Relaxed structures from a DFT study of the etch step (*N)2(*NH)Zr(NH2) + HCl(g) → (*N)2(*NH)ZrCl + NH3(g) (HCl replacing NH2; Zr in place of the reacting Si atom; the site also has a dative bond to *NH) on β-Si3N4(0001) with 6.0 NH2 and 6.0 NH per nm²

They can include metastable forms, forms that only their symmetry keeps from distorting, and reference structures, such as a clean host or a free molecule. Many lattices were held, and may come from another functional. Learned potentials proposed many of the starting structures, and made any amorphous part.

A slab (45 H, 69 N, 44 Si and 1 Zr atoms), relaxed in r2SCAN+rVV10 with the first 60 atoms held:
159
Lattice="13.1581 0 0 -6.5791 11.3953 0 0 0 22.5" pbc="T T F"
H 10.907 0.976 6
H 6.859 1.361 6
H 1.971 1.461 6
H 4.328 4.775 6
H 0.28 5.159 6
H 8.55 5.26 6
H -2.251 8.573 6
H 6.859 8.958 6
H 1.971 9.058 6
H 4.546 1.866 6.36
H -0.657 2.727 6.36
H 9.269 3.005 6.359
H -2.033 5.664 6.36
H 5.922 6.525 6.36
H 2.689 6.803 6.359
H 4.546 9.463 6.36
H -0.657 10.323 6.36
H -3.89 10.602 6.359
N 8.772 0 7.197
Si 10.487 0.212 7.197
Si 7.731 1.379 7.197
Si 1.52 2.207 7.197
N -0.203 2.392 7.197
N 4.609 2.426 7.197
N 8.752 2.779 7.197
N 2.193 3.798 7.197
Si 3.908 4.011 7.197
Si 1.152 5.177 7.197
Si 8.099 6.006 7.197
N -1.97 6.225 7.197
N 6.376 6.191 7.197
N 2.173 6.577 7.197
N -4.386 7.597 7.197
Si -2.672 7.809 7.197
Si 7.731 8.975 7.197
Si 1.52 9.804 7.197
N -0.203 9.989 7.197
N 4.609 10.023 7.197
N -4.406 10.375 7.197
N 4.386 0 8.649
N 10.985 1.02 8.649
N 1.97 1.372 8.649
N 6.783 1.406 8.649
Si 5.059 1.591 8.649
Si -1.152 2.42 8.649
Si 9.251 3.586 8.649
N -2.193 3.799 8.649
N 4.406 4.818 8.649
N 0.203 5.205 8.649
N 8.549 5.171 8.649
Si -1.52 5.389 8.649
Si 5.427 6.218 8.649
Si 2.672 7.384 8.649
N 4.386 7.597 8.649
N -2.173 8.617 8.649
N 1.97 8.969 8.649
N 6.782 9.003 8.649
Si 5.059 9.188 8.649
Si -1.152 10.017 8.649
Si -3.908 11.183 8.649
N 8.765 0.019 10.138
Si 10.492 0.214 10.107
Si 7.727 1.409 10.111
Si 1.506 2.202 10.102
N -0.221 2.4 10.103
N 4.612 2.414 10.099
N 8.752 2.808 10.105
Si 3.912 4.004 10.111
Si 1.159 5.188 10.117
Si 8.083 5.996 10.102
N -1.949 6.213 10.099
N 6.359 6.191 10.094
N 2.183 6.595 10.1
N 8.771 7.578 10.132
Si -2.667 7.792 10.097
Si 7.738 8.961 10.093
Si 1.518 9.817 10.095
N -0.205 9.981 10.084
N 4.612 10.018 10.092
N -4.35 10.307 10.055
N 2.196 3.8 10.154
N 1.991 1.274 11.421
Si 5.039 1.565 11.547
N -2.168 8.603 11.548
Si -1.138 9.983 11.54
Si -3.875 11.148 11.474
N 10.982 1.017 11.562
N 6.771 1.454 11.576
Si -1.14 2.413 11.589
Si 9.259 3.62 11.563
N 4.428 4.796 11.578
N 0.233 5.223 11.586
N 8.536 5.191 11.566
Si -1.489 5.39 11.566
Si 5.419 6.219 11.556
Si 2.67 7.42 11.553
N 4.393 7.612 11.642
N 1.963 8.996 11.551
N 6.807 9.061 11.559
Si 5.079 9.204 11.555
N -2.166 11.357 11.614
N -2.184 3.809 11.653
N 4.354 2.365 12.929
N -2.027 6.268 12.934
N 6.441 6.28 12.922
N 2.166 6.584 12.95
N -0.149 10.008 12.932
N 4.559 10.067 12.936
Si 10.472 0.244 13.025
Si 7.727 1.39 13.02
N -0.18 2.381 12.999
N 8.754 2.752 12.952
Si 8.132 6.07 13.007
Si -2.671 7.843 13.016
Si 7.728 9.043 13.029
Si 1.547 9.818 13.018
N -4.414 10.458 12.973
Si 3.919 4.054 13.066
Si 1.154 5.199 13.071
N 8.757 0.019 13.182
N -4.38 7.673 13.173
Zr 1.791 1.902 13.373
N 2.248 3.921 13.36
H 9.523 2.674 13.621
H -2.429 5.638 13.629
H 2.922 6.561 13.633
H 6.094 6.962 13.598
H 4.173 9.431 13.633
H -3.625 10.333 13.615
H -0.543 10.637 13.628
H -0.543 3.067 13.665
H 4.712 1.926 13.777
N 6.712 1.408 14.438
N 4.585 4.813 14.45
N 8.687 5.244 14.419
N -2.231 8.754 14.422
N 2.103 9.006 14.439
N 6.734 8.962 14.437
N 10.876 1.126 14.454
H 8.432 4.271 14.523
H 5.549 5.106 14.493
N 0.119 5.171 14.453
H 11.853 1.328 14.625
H -0.558 5.911 14.568
H 1.778 8.062 14.596
H -1.245 8.904 14.588
H 6.093 9.731 14.587
H 6.391 2.323 14.737
H 7.128 0.941 15.234
H 10.413 0.794 15.29
N 2.029 1.138 15.318
H 4.168 4.603 15.344
H 0.587 4.945 15.32
H 8.604 5.754 15.288
H -2.699 8.449 15.266
H 7.245 8.75 15.284
H 2.073 9.561 15.284
H 2.118 0.17 15.603
H 2.078 1.711 16.155

A slab (45 H, 69 N, 44 Si and 1 Zr atoms), relaxed in r2SCAN+rVV10 with the first 60 atoms held:
159
Lattice="13.1581 0 0 -6.5791 11.3953 0 0 0 25" pbc="T T F"
H 10.907 0.976 6
H 6.859 1.361 6
H 1.971 1.461 6
H 4.328 4.775 6
H 0.28 5.159 6
H 8.55 5.26 6
H -2.251 8.573 6
H 6.859 8.958 6
H 1.971 9.058 6
H 4.546 1.866 6.36
H -0.657 2.727 6.36
H 9.269 3.005 6.359
H -2.033 5.664 6.36
H 5.922 6.525 6.36
H 2.689 6.803 6.359
H 4.546 9.463 6.36
H -0.657 10.323 6.36
H -3.89 10.602 6.359
N 8.772 0 7.197
Si 10.487 0.212 7.197
Si 7.731 1.379 7.197
Si 1.52 2.207 7.197
N -0.203 2.392 7.197
N 4.609 2.426 7.197
N 8.752 2.779 7.197
N 2.193 3.798 7.197
Si 3.908 4.011 7.197
Si 1.152 5.177 7.197
Si 8.099 6.006 7.197
N -1.97 6.225 7.197
N 6.376 6.191 7.197
N 2.173 6.577 7.197
N -4.386 7.597 7.197
Si -2.672 7.809 7.197
Si 7.731 8.975 7.197
Si 1.52 9.804 7.197
N -0.203 9.989 7.197
N 4.609 10.023 7.197
N -4.406 10.375 7.197
N 4.386 0 8.649
N 10.985 1.02 8.649
N 1.97 1.372 8.649
N 6.783 1.406 8.649
Si 5.059 1.591 8.649
Si -1.152 2.42 8.649
Si 9.251 3.586 8.649
N -2.193 3.799 8.649
N 4.406 4.818 8.649
N 0.203 5.205 8.649
N 8.549 5.171 8.649
Si -1.52 5.389 8.649
Si 5.427 6.218 8.649
Si 2.672 7.384 8.649
N 4.386 7.597 8.649
N -2.173 8.617 8.649
N 1.97 8.969 8.649
N 6.782 9.003 8.649
Si 5.059 9.188 8.649
Si -1.152 10.017 8.649
Si -3.908 11.183 8.649
N 8.766 0.02 10.139
Si 10.492 0.215 10.108
Si 7.727 1.409 10.111
Si 1.506 2.202 10.102
N -0.22 2.4 10.103
N 4.611 2.413 10.099
N 8.753 2.808 10.105
Si 3.912 4.004 10.111
Si 1.159 5.188 10.117
Si 8.083 5.996 10.102
N -1.949 6.213 10.098
N 6.359 6.191 10.094
N 2.183 6.595 10.099
N 8.771 7.577 10.134
Si -2.667 7.792 10.097
Si 7.738 8.961 10.093
Si 1.518 9.818 10.095
N -0.205 9.981 10.085
N 4.613 10.019 10.092
N -4.35 10.307 10.055
N 2.196 3.8 10.153
N 1.992 1.275 11.422
Si 5.038 1.564 11.547
N -2.168 8.602 11.549
Si -1.138 9.983 11.54
Si -3.875 11.148 11.474
N 10.983 1.017 11.563
N 6.771 1.454 11.577
Si -1.139 2.413 11.59
Si 9.259 3.62 11.564
N 4.429 4.796 11.578
N 0.233 5.224 11.586
N 8.535 5.191 11.567
Si -1.489 5.391 11.566
Si 5.419 6.219 11.556
Si 2.67 7.421 11.552
N 4.393 7.612 11.64
N 1.963 8.996 11.552
N 6.808 9.062 11.559
Si 5.08 9.204 11.554
N -2.166 11.356 11.614
N -2.183 3.809 11.653
N 4.352 2.363 12.93
N -2.028 6.268 12.934
N 6.441 6.281 12.921
N 2.167 6.584 12.948
N -0.148 10.007 12.933
N 4.558 10.066 12.935
Si 10.472 0.243 13.026
Si 7.727 1.39 13.021
N -0.177 2.381 12.999
N 8.755 2.751 12.952
Si 8.132 6.071 13.008
Si -2.671 7.843 13.017
Si 7.728 9.044 13.029
Si 1.547 9.817 13.018
N -4.414 10.459 12.973
Si 3.92 4.054 13.066
Si 1.154 5.199 13.07
N 8.757 0.019 13.185
N -4.381 7.673 13.175
Zr 1.796 1.902 13.374
N 2.249 3.922 13.361
H 9.525 2.671 13.62
H -2.431 5.637 13.628
H 2.922 6.561 13.632
H 6.094 6.962 13.598
H 4.174 9.429 13.633
H -3.625 10.335 13.615
H -0.545 10.633 13.629
H -0.539 3.069 13.665
H 4.72 1.93 13.775
N 6.71 1.41 14.437
N 4.589 4.81 14.45
N 8.686 5.245 14.421
N -2.23 8.752 14.423
N 2.102 9.005 14.439
N 6.733 8.964 14.438
N 10.878 1.125 14.454
H 8.436 4.271 14.525
H 5.554 5.1 14.492
N 0.118 5.171 14.451
H 11.854 1.331 14.621
H -0.561 5.909 14.564
H 1.778 8.061 14.598
H -1.243 8.899 14.59
H 6.095 9.734 14.588
H 6.401 2.326 14.744
H 7.115 0.927 15.23
H 10.416 0.795 15.291
N 2.036 1.136 15.318
H 4.175 4.596 15.344
H 0.585 4.947 15.319
H 8.605 5.754 15.29
H -2.7 8.448 15.266
H 7.245 8.75 15.285
H 2.078 9.56 15.284
H 2.117 0.166 15.597
H 2.095 1.703 16.157

A slab (1 Cl, 46 H, 69 N, 44 Si and 1 Zr atoms), relaxed in r2SCAN+rVV10 with the first 60 atoms held:
161
Lattice="13.1581 0 0 -6.5791 11.3953 0 0 0 25" pbc="T T F"
H 10.907 0.976 6
H 6.859 1.361 6
H 1.971 1.461 6
H 4.328 4.775 6
H 0.28 5.159 6
H 8.55 5.26 6
H -2.251 8.573 6
H 6.859 8.958 6
H 1.971 9.058 6
H 4.546 1.866 6.36
H -0.657 2.727 6.36
H 9.269 3.005 6.359
H -2.033 5.664 6.36
H 5.922 6.525 6.36
H 2.689 6.803 6.359
H 4.546 9.463 6.36
H -0.657 10.323 6.36
H -3.89 10.602 6.359
N 8.772 0 7.197
Si 10.487 0.212 7.197
Si 7.731 1.379 7.197
Si 1.52 2.207 7.197
N -0.203 2.392 7.197
N 4.609 2.426 7.197
N 8.752 2.779 7.197
N 2.193 3.798 7.197
Si 3.908 4.011 7.197
Si 1.152 5.177 7.197
Si 8.099 6.006 7.197
N -1.97 6.225 7.197
N 6.376 6.191 7.197
N 2.173 6.577 7.197
N -4.386 7.597 7.197
Si -2.672 7.809 7.197
Si 7.731 8.975 7.197
Si 1.52 9.804 7.197
N -0.203 9.989 7.197
N 4.609 10.023 7.197
N -4.406 10.375 7.197
N 4.386 0 8.649
N 10.985 1.02 8.649
N 1.97 1.372 8.649
N 6.783 1.406 8.649
Si 5.059 1.591 8.649
Si -1.152 2.42 8.649
Si 9.251 3.586 8.649
N -2.193 3.799 8.649
N 4.406 4.818 8.649
N 0.203 5.205 8.649
N 8.549 5.171 8.649
Si -1.52 5.389 8.649
Si 5.427 6.218 8.649
Si 2.672 7.384 8.649
N 4.386 7.597 8.649
N -2.173 8.617 8.649
N 1.97 8.969 8.649
N 6.782 9.003 8.649
Si 5.059 9.188 8.649
Si -1.152 10.017 8.649
Si -3.908 11.183 8.649
N 8.765 0.018 10.133
Si 10.489 0.213 10.107
Si 7.725 1.408 10.116
Si 1.51 2.211 10.095
N -0.218 2.393 10.106
N 4.607 2.413 10.097
N 8.753 2.808 10.107
N 2.197 3.805 10.141
Si 3.914 4.005 10.107
Si 1.159 5.191 10.112
Si 8.084 5.995 10.104
N -1.954 6.211 10.098
N 6.36 6.194 10.094
N 2.181 6.597 10.1
N 8.769 7.579 10.133
Si -2.669 7.791 10.096
Si 7.734 8.961 10.096
Si 1.519 9.817 10.097
N -0.206 9.979 10.087
N 4.612 10.019 10.091
N -4.36 10.316 10.059
N 2.015 1.296 11.425
N -2.176 8.606 11.548
Si -1.14 9.985 11.541
Si -3.869 11.15 11.472
N 10.982 1.012 11.563
N 6.768 1.451 11.578
Si 5.038 1.569 11.55
Si -1.14 2.4 11.592
Si 9.255 3.614 11.571
N 4.427 4.803 11.567
N 0.227 5.218 11.575
N 8.539 5.192 11.569
Si -1.494 5.382 11.562
Si 5.418 6.223 11.556
Si 2.667 7.42 11.556
N 4.39 7.614 11.643
N 1.961 8.995 11.554
N 6.803 9.063 11.561
Si 5.074 9.206 11.558
N -2.167 11.357 11.609
N -2.181 3.798 11.662
N 4.353 2.358 12.945
N -2.029 6.261 12.928
N 6.437 6.277 12.926
N -0.155 9.993 12.936
N 4.556 10.069 12.94
Si 10.458 0.243 13.026
Si 7.714 1.395 13.042
N -0.159 2.34 13.003
N 8.746 2.757 12.962
Si 3.914 4.048 13.044
Si 8.129 6.074 13.01
N 2.161 6.576 12.95
Si -2.676 7.833 13.007
Si 7.72 9.049 13.034
Si 1.543 9.819 13.022
N -4.428 10.474 12.972
Si 1.149 5.191 13.053
N 8.747 0.019 13.157
N -4.384 7.681 13.169
N 2.234 3.894 13.289
Zr 1.809 1.889 13.362
H 9.524 2.661 13.621
H -2.435 5.635 13.625
H 2.917 6.54 13.634
H 6.088 6.95 13.609
H 4.168 9.435 13.638
H -3.667 10.383 13.648
H 4.946 2.061 13.736
H -0.486 3.061 13.657
H -0.601 10.474 13.71
N 6.722 1.543 14.44
N 4.526 4.835 14.439
N 0.124 5.12 14.439
N 8.696 5.258 14.423
N -2.204 8.693 14.445
N 2.094 9.015 14.446
N 6.732 8.97 14.444
N 10.844 1.134 14.451
H 8.478 4.275 14.514
H 5.5 5.092 14.5
H -0.563 5.844 14.585
H 1.796 8.061 14.597
H -1.206 8.706 14.624
H 6.075 9.73 14.572
H 11.81 1.337 14.664
H 6.754 2.429 14.925
H 6.488 0.788 15.085
H 10.325 0.858 15.275
H 4.137 4.524 15.319
H 0.584 4.85 15.298
H 8.582 5.756 15.296
H -2.691 8.327 15.257
H 7.263 8.824 15.294
H 2.03 9.57 15.29
Cl 2.183 1.154 15.711
H -1.936 10.523 15.701
N -1.283 11.025 16.303
H 4.743 0.364 16.736
H -1.017 10.381 17.041

A slab (1 Cl, 46 H, 69 N, 44 Si and 1 Zr atoms), relaxed in r2SCAN+rVV10 with the first 60 atoms held:
161
Lattice="13.1581 0 0 -6.5791 11.3953 0 0 0 25" pbc="T T F"
H 10.907 0.976 6
H 6.859 1.361 6
H 1.971 1.461 6
H 4.328 4.775 6
H 0.28 5.159 6
H 8.55 5.26 6
H -2.251 8.573 6
H 6.859 8.958 6
H 1.971 9.058 6
H 4.546 1.866 6.36
H -0.657 2.727 6.36
H 9.269 3.005 6.359
H -2.033 5.664 6.36
H 5.922 6.525 6.36
H 2.689 6.803 6.359
H 4.546 9.463 6.36
H -0.657 10.323 6.36
H -3.89 10.602 6.359
N 8.772 0 7.197
Si 10.487 0.212 7.197
Si 7.731 1.379 7.197
Si 1.52 2.207 7.197
N -0.203 2.392 7.197
N 4.609 2.426 7.197
N 8.752 2.779 7.197
N 2.193 3.798 7.197
Si 3.908 4.011 7.197
Si 1.152 5.177 7.197
Si 8.099 6.006 7.197
N -1.97 6.225 7.197
N 6.376 6.191 7.197
N 2.173 6.577 7.197
N -4.386 7.597 7.197
Si -2.672 7.809 7.197
Si 7.731 8.975 7.197
Si 1.52 9.804 7.197
N -0.203 9.989 7.197
N 4.609 10.023 7.197
N -4.406 10.375 7.197
N 4.386 0 8.649
N 10.985 1.02 8.649
N 1.97 1.372 8.649
N 6.783 1.406 8.649
Si 5.059 1.591 8.649
Si -1.152 2.42 8.649
Si 9.251 3.586 8.649
N -2.193 3.799 8.649
N 4.406 4.818 8.649
N 0.203 5.205 8.649
N 8.549 5.171 8.649
Si -1.52 5.389 8.649
Si 5.427 6.218 8.649
Si 2.672 7.384 8.649
N 4.386 7.597 8.649
N -2.173 8.617 8.649
N 1.97 8.969 8.649
N 6.782 9.003 8.649
Si 5.059 9.188 8.649
Si -1.152 10.017 8.649
Si -3.908 11.183 8.649
N 8.764 0.016 10.131
Si 10.489 0.213 10.105
Si 7.731 1.406 10.107
Si 1.511 2.204 10.113
N -0.217 2.394 10.098
N 4.609 2.414 10.092
N 8.751 2.808 10.105
N 2.198 3.801 10.145
Si 3.911 4.007 10.108
Si 1.157 5.185 10.117
Si 8.083 5.998 10.102
N -1.948 6.209 10.103
N 6.36 6.196 10.094
N 2.18 6.593 10.097
N 8.772 7.582 10.133
Si -2.665 7.788 10.097
Si 7.737 8.966 10.095
Si 1.517 9.815 10.095
N -0.207 9.979 10.085
N 4.613 10.019 10.09
N -4.364 10.327 10.066
N 1.995 1.313 11.469
Si 5.042 1.562 11.531
Si 2.667 7.412 11.549
N -2.171 8.601 11.549
N 1.966 8.993 11.548
Si -1.142 9.982 11.537
Si -3.888 11.171 11.486
N 10.967 1.019 11.557
N 6.772 1.44 11.569
Si -1.137 2.403 11.577
Si 9.258 3.618 11.565
N 4.428 4.805 11.569
N 0.234 5.208 11.586
N 8.534 5.192 11.569
Si -1.483 5.383 11.573
Si 5.416 6.224 11.555
N 4.39 7.614 11.644
N 6.803 9.057 11.558
Si 5.075 9.205 11.554
N -2.173 11.355 11.62
N -2.183 3.802 11.663
N 4.403 2.375 12.909
N -2.027 6.264 12.944
N 6.433 6.284 12.931
N 2.151 6.563 12.929
N -0.147 9.998 12.928
N 4.565 10.072 12.936
Si 10.474 0.248 13.028
Si 7.727 1.381 13.011
N -0.146 2.328 12.955
N 8.743 2.75 12.953
Si 8.127 6.07 13.01
Si -2.673 7.839 13.013
Si 7.717 9.041 13.029
Si 1.551 9.809 13.015
N -4.427 10.463 12.985
Si 3.927 4.041 13.051
Si 1.155 5.169 13.082
N 8.756 0.012 13.175
N -4.384 7.675 13.173
N 2.254 3.874 13.309
Zr 1.806 1.875 13.464
H 9.516 2.672 13.62
H -2.463 5.635 13.62
H 6.106 6.999 13.584
H 4.202 9.436 13.644
H -3.623 10.279 13.59
H -0.538 10.614 13.634
H 4.908 2.039 13.724
H -0.628 2.78 13.729
H 2.814 6.674 13.688
N 6.715 1.408 14.446
H 5.49 5.168 14.437
N 8.693 5.247 14.418
N -2.231 8.766 14.42
N 2.086 8.989 14.44
N 6.725 8.959 14.44
N 10.847 1.126 14.46
H 8.432 4.276 14.526
N 4.634 4.633 14.501
N 0.255 5.247 14.531
H -0.606 5.768 14.57
H -1.234 8.856 14.578
H 6.103 9.741 14.605
H 1.673 8.091 14.657
H 4.136 0.328 14.821
H 11.802 1.254 14.778
H 6.501 2.341 14.792
N 3.327 0.861 15.137
H 7.128 0.885 15.21
H 10.252 0.897 15.246
H 0.272 4.454 15.16
H 4.007 4.992 15.206
H 8.607 5.754 15.288
H -2.679 8.41 15.258
H 7.237 8.733 15.284
H 2.16 9.568 15.266
H 2.754 0.273 15.735
H 3.671 1.613 15.731
Cl 0.677 1.849 15.854

A slab (1 Cl, 46 H, 69 N, 44 Si and 1 Zr atoms), relaxed in r2SCAN+rVV10 with the first 60 atoms held:
161
Lattice="13.1581 0 0 -6.5791 11.3953 0 0 0 25" pbc="T T F"
H 10.907 0.976 6
H 6.859 1.361 6
H 1.971 1.461 6
H 4.328 4.775 6
H 0.28 5.159 6
H 8.55 5.26 6
H -2.251 8.573 6
H 6.859 8.958 6
H 1.971 9.058 6
H 4.546 1.866 6.36
H -0.657 2.727 6.36
H 9.269 3.005 6.359
H -2.033 5.664 6.36
H 5.922 6.525 6.36
H 2.689 6.803 6.359
H 4.546 9.463 6.36
H -0.657 10.323 6.36
H -3.89 10.602 6.359
N 8.772 0 7.197
Si 10.487 0.212 7.197
Si 7.731 1.379 7.197
Si 1.52 2.207 7.197
N -0.203 2.392 7.197
N 4.609 2.426 7.197
N 8.752 2.779 7.197
N 2.193 3.798 7.197
Si 3.908 4.011 7.197
Si 1.152 5.177 7.197
Si 8.099 6.006 7.197
N -1.97 6.225 7.197
N 6.376 6.191 7.197
N 2.173 6.577 7.197
N -4.386 7.597 7.197
Si -2.672 7.809 7.197
Si 7.731 8.975 7.197
Si 1.52 9.804 7.197
N -0.203 9.989 7.197
N 4.609 10.023 7.197
N -4.406 10.375 7.197
N 4.386 0 8.649
N 10.985 1.02 8.649
N 1.97 1.372 8.649
N 6.783 1.406 8.649
Si 5.059 1.591 8.649
Si -1.152 2.42 8.649
Si 9.251 3.586 8.649
N -2.193 3.799 8.649
N 4.406 4.818 8.649
N 0.203 5.205 8.649
N 8.549 5.171 8.649
Si -1.52 5.389 8.649
Si 5.427 6.218 8.649
Si 2.672 7.384 8.649
N 4.386 7.597 8.649
N -2.173 8.617 8.649
N 1.97 8.969 8.649
N 6.782 9.003 8.649
Si 5.059 9.188 8.649
Si -1.152 10.017 8.649
Si -3.908 11.183 8.649
N 8.764 0.016 10.132
Si 10.488 0.214 10.105
Si 7.73 1.406 10.107
Si 1.511 2.204 10.113
N -0.217 2.393 10.098
N 4.609 2.414 10.092
N 8.751 2.808 10.105
N 2.198 3.801 10.145
Si 3.911 4.007 10.108
Si 1.157 5.185 10.118
Si 8.084 5.999 10.102
N -1.949 6.209 10.103
N 6.361 6.197 10.094
N 2.181 6.593 10.097
N 8.772 7.582 10.133
Si -2.665 7.787 10.097
Si 7.738 8.966 10.095
Si 1.517 9.815 10.094
N -0.207 9.98 10.085
N 4.613 10.02 10.09
N -4.364 10.327 10.066
N 1.995 1.313 11.469
Si 5.041 1.563 11.532
Si 2.667 7.413 11.549
N -2.171 8.601 11.549
N 1.967 8.993 11.548
Si -1.143 9.982 11.537
Si -3.889 11.172 11.485
N 10.966 1.019 11.557
N 6.772 1.44 11.57
Si -1.136 2.403 11.578
Si 9.258 3.617 11.565
N 4.43 4.806 11.568
N 0.234 5.209 11.586
N 8.533 5.191 11.569
Si -1.484 5.383 11.573
Si 5.416 6.225 11.554
N 4.39 7.616 11.644
N 6.803 9.059 11.558
Si 5.075 9.206 11.553
N -2.173 11.356 11.62
N -2.183 3.801 11.662
N 4.401 2.378 12.91
N -2.029 6.263 12.943
N 6.433 6.287 12.93
N 2.152 6.564 12.929
N -0.147 9.998 12.927
N 4.565 10.073 12.936
Si 10.474 0.248 13.029
Si 7.727 1.38 13.012
N -0.146 2.328 12.955
N 8.743 2.75 12.954
Si 8.127 6.071 13.009
Si -2.674 7.839 13.013
Si 7.718 9.042 13.029
Si 1.551 9.809 13.015
N -4.426 10.463 12.984
Si 3.926 4.045 13.05
Si 1.155 5.171 13.083
N 8.756 0.012 13.177
N -4.384 7.676 13.173
N 2.253 3.875 13.309
Zr 1.807 1.877 13.464
H 9.516 2.672 13.62
H -2.463 5.635 13.622
H 6.107 7.004 13.581
H 4.201 9.436 13.643
H -3.619 10.279 13.587
H -0.539 10.61 13.635
H 4.904 2.045 13.727
H -0.629 2.778 13.73
H 2.821 6.667 13.685
N 6.714 1.408 14.447
H 5.485 5.185 14.432
N 8.69 5.247 14.419
N -2.232 8.767 14.419
N 2.086 8.99 14.439
N 6.727 8.961 14.44
N 10.849 1.124 14.462
H 8.428 4.276 14.521
N 4.633 4.644 14.495
N 0.256 5.251 14.533
H -0.602 5.775 14.576
H -1.235 8.858 14.576
H 6.103 9.741 14.604
H 1.681 8.088 14.653
H 4.154 0.367 14.817
H 11.806 1.254 14.775
H 6.5 2.342 14.789
N 3.316 0.853 15.132
H 7.134 0.892 15.212
H 0.271 4.456 15.16
H 4.008 4.984 15.212
H 10.262 0.883 15.251
H 8.591 5.753 15.289
H -2.678 8.411 15.257
H 7.241 8.736 15.283
H 2.151 9.569 15.266
H 2.755 0.216 15.691
H 3.608 1.594 15.765
Cl 0.681 1.854 15.856

A slab (1 Cl, 46 H, 69 N, 44 Si and 1 Zr atoms), relaxed in r2SCAN+rVV10 with the first 60 atoms held:
161
Lattice="13.1581 0 0 -6.5791 11.3953 0 0 0 25" pbc="T T F"
H 10.907 0.976 6
H 6.859 1.361 6
H 1.971 1.461 6
H 4.328 4.775 6
H 0.28 5.159 6
H 8.55 5.26 6
H -2.251 8.573 6
H 6.859 8.958 6
H 1.971 9.058 6
H 4.546 1.866 6.36
H -0.657 2.727 6.36
H 9.269 3.005 6.359
H -2.033 5.664 6.36
H 5.922 6.525 6.36
H 2.689 6.803 6.359
H 4.546 9.463 6.36
H -0.657 10.323 6.36
H -3.89 10.602 6.359
N 8.772 0 7.197
Si 10.487 0.212 7.197
Si 7.731 1.379 7.197
Si 1.52 2.207 7.197
N -0.203 2.392 7.197
N 4.609 2.426 7.197
N 8.752 2.779 7.197
N 2.193 3.798 7.197
Si 3.908 4.011 7.197
Si 1.152 5.177 7.197
Si 8.099 6.006 7.197
N -1.97 6.225 7.197
N 6.376 6.191 7.197
N 2.173 6.577 7.197
N -4.386 7.597 7.197
Si -2.672 7.809 7.197
Si 7.731 8.975 7.197
Si 1.52 9.804 7.197
N -0.203 9.989 7.197
N 4.609 10.023 7.197
N -4.406 10.375 7.197
N 4.386 0 8.649
N 10.985 1.02 8.649
N 1.97 1.372 8.649
N 6.783 1.406 8.649
Si 5.059 1.591 8.649
Si -1.152 2.42 8.649
Si 9.251 3.586 8.649
N -2.193 3.799 8.649
N 4.406 4.818 8.649
N 0.203 5.205 8.649
N 8.549 5.171 8.649
Si -1.52 5.389 8.649
Si 5.427 6.218 8.649
Si 2.672 7.384 8.649
N 4.386 7.597 8.649
N -2.173 8.617 8.649
N 1.97 8.969 8.649
N 6.782 9.003 8.649
Si 5.059 9.188 8.649
Si -1.152 10.017 8.649
Si -3.908 11.183 8.649
N 8.765 0.018 10.133
Si 10.489 0.213 10.106
Si 7.725 1.407 10.116
Si 1.51 2.211 10.095
N -0.218 2.394 10.106
N 4.607 2.413 10.097
N 8.752 2.808 10.106
N 2.197 3.805 10.141
Si 3.914 4.005 10.107
Si 1.159 5.191 10.112
Si 8.083 5.996 10.104
N -1.954 6.211 10.098
N 6.36 6.194 10.094
N 2.181 6.598 10.1
N 8.769 7.58 10.133
Si -2.669 7.791 10.096
Si 7.734 8.962 10.096
Si 1.519 9.816 10.097
N -0.206 9.979 10.088
N 4.612 10.019 10.091
N -4.36 10.316 10.059
N 2.014 1.296 11.426
N -2.176 8.606 11.548
Si -1.139 9.985 11.541
Si -3.869 11.15 11.473
N 10.982 1.012 11.562
N 6.769 1.451 11.578
Si 5.038 1.569 11.551
Si -1.141 2.4 11.59
Si 9.255 3.615 11.57
N 4.428 4.803 11.567
N 0.227 5.217 11.575
N 8.539 5.192 11.569
Si -1.494 5.382 11.561
Si 5.418 6.223 11.557
Si 2.667 7.42 11.557
N 4.39 7.613 11.643
N 1.961 8.996 11.554
N 6.804 9.064 11.561
Si 5.074 9.206 11.558
N -2.167 11.357 11.609
N -2.181 3.798 11.66
N 4.354 2.357 12.947
N -2.03 6.259 12.928
N 6.437 6.278 12.926
N -0.155 9.994 12.936
N 4.556 10.069 12.94
Si 10.458 0.243 13.027
Si 7.714 1.396 13.043
N -0.16 2.342 13.001
N 8.747 2.757 12.962
Si 3.915 4.047 13.044
Si 8.129 6.074 13.01
N 2.159 6.577 12.951
Si -2.675 7.832 13.007
Si 7.72 9.049 13.034
Si 1.543 9.819 13.023
N -4.427 10.474 12.973
Si 1.149 5.19 13.053
N 8.748 0.019 13.158
N -4.383 7.681 13.17
N 2.235 3.893 13.287
Zr 1.803 1.891 13.362
H 9.525 2.662 13.62
H -2.437 5.633 13.624
H 2.914 6.542 13.636
H 6.089 6.952 13.609
H 4.168 9.435 13.638
H -3.665 10.381 13.649
H 4.951 2.062 13.736
H -0.489 3.06 13.657
H -0.602 10.473 13.711
N 6.726 1.548 14.441
N 4.527 4.833 14.439
N 0.125 5.116 14.438
N 8.695 5.258 14.423
N -2.196 8.684 14.448
N 2.093 9.016 14.447
N 6.731 8.969 14.443
N 10.847 1.134 14.451
H 8.477 4.274 14.511
H 5.5 5.094 14.498
H -0.564 5.838 14.587
H 1.79 8.065 14.603
H -1.196 8.684 14.617
H 6.075 9.729 14.571
H 11.813 1.332 14.667
H 6.748 2.439 14.918
H 6.473 0.8 15.088
H 10.325 0.862 15.274
H 4.139 4.524 15.32
H 0.584 4.841 15.296
H 8.577 5.753 15.296
H -2.677 8.304 15.258
H 7.261 8.822 15.294
H 2.036 9.575 15.289
Cl 2.134 1.17 15.723
H -1.892 10.445 15.732
N -1.326 11.076 16.3
H 4.612 0.414 16.589
H -1.066 10.564 17.137
